Relaxed structures: I4/mcm CuAl2(101) on P63/mmc TaS2(0001)

3 cells of CuAl2(101) on 7 of TaS2(0001), with [010] along [1-100]; the film is strained by +1.1% and −3.9% in the plane and +1.8% along its normal. The learned potential PET-MAD placed the film on the substrate, for up to three pairs of terminations. DFT then relaxed up to 6 Å on each side of the interface, with the rest of the substrate held and the rest of the film rigid, and the same atoms of each slab alone.

The interface (42 Al, 21 Cu, 28 S and 14 Ta atoms), relaxed in r2SCAN+rVV10:
105
Lattice="0 5.7538 0 -11.6268 -2.8769 0 0 0 38.4" pbc="T T F"
S -8.31 -0.953 7.685
S -4.988 -0.953 7.685
S -9.971 1.924 7.685
S -6.649 1.924 7.685
S -3.327 1.924 7.685
S -0.005 1.924 7.685
S -1.666 4.801 7.685
Ta -9.969 0.008 9.244
Ta -6.647 0.008 9.244
Ta -3.325 0.008 9.244
Ta -0.003 0.008 9.244
Ta -8.308 2.885 9.244
Ta -4.986 2.885 9.244
Ta -1.664 2.885 9.244
S -8.306 -0.948 10.79
S -4.984 -0.948 10.79
S -9.967 1.929 10.79
S -6.645 1.929 10.79
S -3.323 1.929 10.79
S -0.001 1.929 10.79
S -1.662 4.806 10.79
S -9.985 -1.914 13.656
S -8.305 0.959 13.679
S -6.592 3.834 13.708
S -0.046 3.832 13.711
S -4.952 0.996 13.767
S -1.709 0.986 13.776
S -3.328 3.865 13.835
Ta -11.622 -2.87 15.21
Ta -9.988 -0.009 15.194
Ta -6.64 0 15.213
Ta -8.312 2.907 15.168
Ta -3.35 0.027 15.349
Ta -5 2.891 15.331
Ta -1.654 2.895 15.312
S -8.321 0.974 16.712
S -9.955 -1.919 16.774
S -1.591 0.943 16.84
S -11.559 1.001 16.822
S -6.736 3.869 16.827
S -5.077 0.967 16.883
S -3.331 3.873 16.976
Al -8.246 1.421 18.936
Cu -9.725 -2.308 19.001
Al -0.755 1.189 18.963
Al -4.421 4.205 19.022
Cu -5.669 0.565 19.08
Al -7.289 -1.506 19.225
Cu -1.997 3.326 19.155
Al -11.252 1.312 19.251
Al -3.451 1.327 19.8
Al -9.681 -0.382 20.637
Al -5.873 2.511 20.706
Al -1.849 5.219 20.774
Cu -7.307 0.473 20.944
Cu -11.165 -2.384 20.968
Cu -3.457 3.406 21.109
Al -8.864 2.53 21.316
Al -5.005 -0.338 21.418
Al -1.095 2.494 21.357
Al -11.156 1.403 22.543
Al -7.326 -1.472 22.552
Al -3.401 1.411 22.614
Cu -8.831 0.511 22.864
Cu -1.038 0.5 22.901
Cu -4.983 3.383 22.913
Al -10.348 -1.467 23.238
Al -6.507 1.396 23.241
Al -2.611 4.275 23.307
Al -4.926 -0.386 24.482
Al -8.801 2.491 24.482
Al -1.05 2.491 24.482
Cu -10.337 0.514 24.8
Cu -2.586 0.514 24.8
Cu -6.461 3.391 24.8
Al -7.998 -0.385 25.12
Al -4.122 2.492 25.12
Al -0.246 5.369 25.12
Al -10.329 -1.455 26.377
Al -6.453 1.422 26.377
Al -2.578 4.299 26.377
Cu -4.106 0.522 26.684
Cu -7.982 3.398 26.684
Cu -0.23 3.398 26.684
Al -9.506 1.417 27.034
Al -1.755 1.417 27.034
Al -5.63 4.294 27.034
Al -7.932 -0.411 28.27
Al -4.056 2.466 28.27
Al -0.181 5.343 28.27
Cu -9.526 -2.333 28.572
Cu -5.651 0.544 28.572
Cu -1.775 3.421 28.572
Al -11.093 -0.379 28.948
Al -3.342 -0.379 28.948
Al -7.218 2.498 28.948
Al -5.682 -1.335 30.226
Al -9.558 1.542 30.226
Al -1.807 1.542 30.226
Cu -11.156 -2.354 30.557
Cu -7.28 0.523 30.557
Cu -3.404 3.399 30.557
Al -9.041 -1.129 30.732
Al -5.165 1.748 30.732
Al -1.29 4.625 30.732

The strained slab of I4/mcm CuAl2(101) alone (42 Al and 21 Cu atoms), relaxed in r2SCAN+rVV10:
63
Lattice="0 5.7538 0 -11.6268 -2.8769 0 0 0 25.6" pbc="T T F"
Al -7.893 1.687 6.782
Al -0.141 1.688 6.782
Al -4.017 4.564 6.782
Cu -9.604 -2.348 7.034
Cu -5.729 0.529 7.034
Cu -1.853 3.405 7.034
Al -7.315 -1.349 7.329
Al -11.191 1.528 7.329
Al -3.44 1.528 7.329
Al -9.662 -0.363 8.608
Al -1.911 -0.363 8.608
Al -5.787 2.514 8.608
Cu -11.201 -2.338 9.009
Cu -7.326 0.539 9.009
Cu -3.45 3.416 9.009
Al -5.023 -0.396 9.275
Al -8.899 2.481 9.275
Al -1.148 2.481 9.275
Al -7.329 -1.46 10.537
Al -11.205 1.417 10.537
Al -3.454 1.417 10.537
Cu -8.863 0.528 10.894
Cu -1.111 0.528 10.894
Cu -4.987 3.405 10.894
Al -10.379 -1.457 11.209
Al -6.504 1.419 11.209
Al -2.628 4.296 11.209
Al -4.96 -0.377 12.48
Al -8.835 2.5 12.48
Al -1.084 2.5 12.48
Cu -10.371 0.523 12.798
Cu -2.62 0.523 12.798
Cu -6.495 3.4 12.798
Al -8.032 -0.376 13.118
Al -4.156 2.5 13.118
Al -0.281 5.377 13.118
Al -10.363 -1.446 14.375
Al -6.487 1.431 14.375
Al -2.612 4.308 14.375
Cu -4.14 0.53 14.682
Cu -8.016 3.407 14.682
Cu -0.265 3.407 14.682
Al -9.54 1.426 15.032
Al -1.789 1.425 15.032
Al -5.665 4.302 15.032
Al -7.966 -0.403 16.268
Al -4.09 2.474 16.268
Al -0.215 5.351 16.268
Cu -9.56 -2.325 16.57
Cu -5.685 0.552 16.57
Cu -1.809 3.429 16.57
Al -11.127 -0.37 16.946
Al -3.376 -0.37 16.946
Al -7.252 2.506 16.946
Al -5.716 -1.327 18.223
Al -9.592 1.55 18.223
Al -1.841 1.55 18.223
Cu -11.19 -2.346 18.555
Cu -7.314 0.531 18.555
Cu -3.438 3.408 18.555
Al -9.075 -1.121 18.73
Al -5.2 1.756 18.73
Al -1.324 4.633 18.73
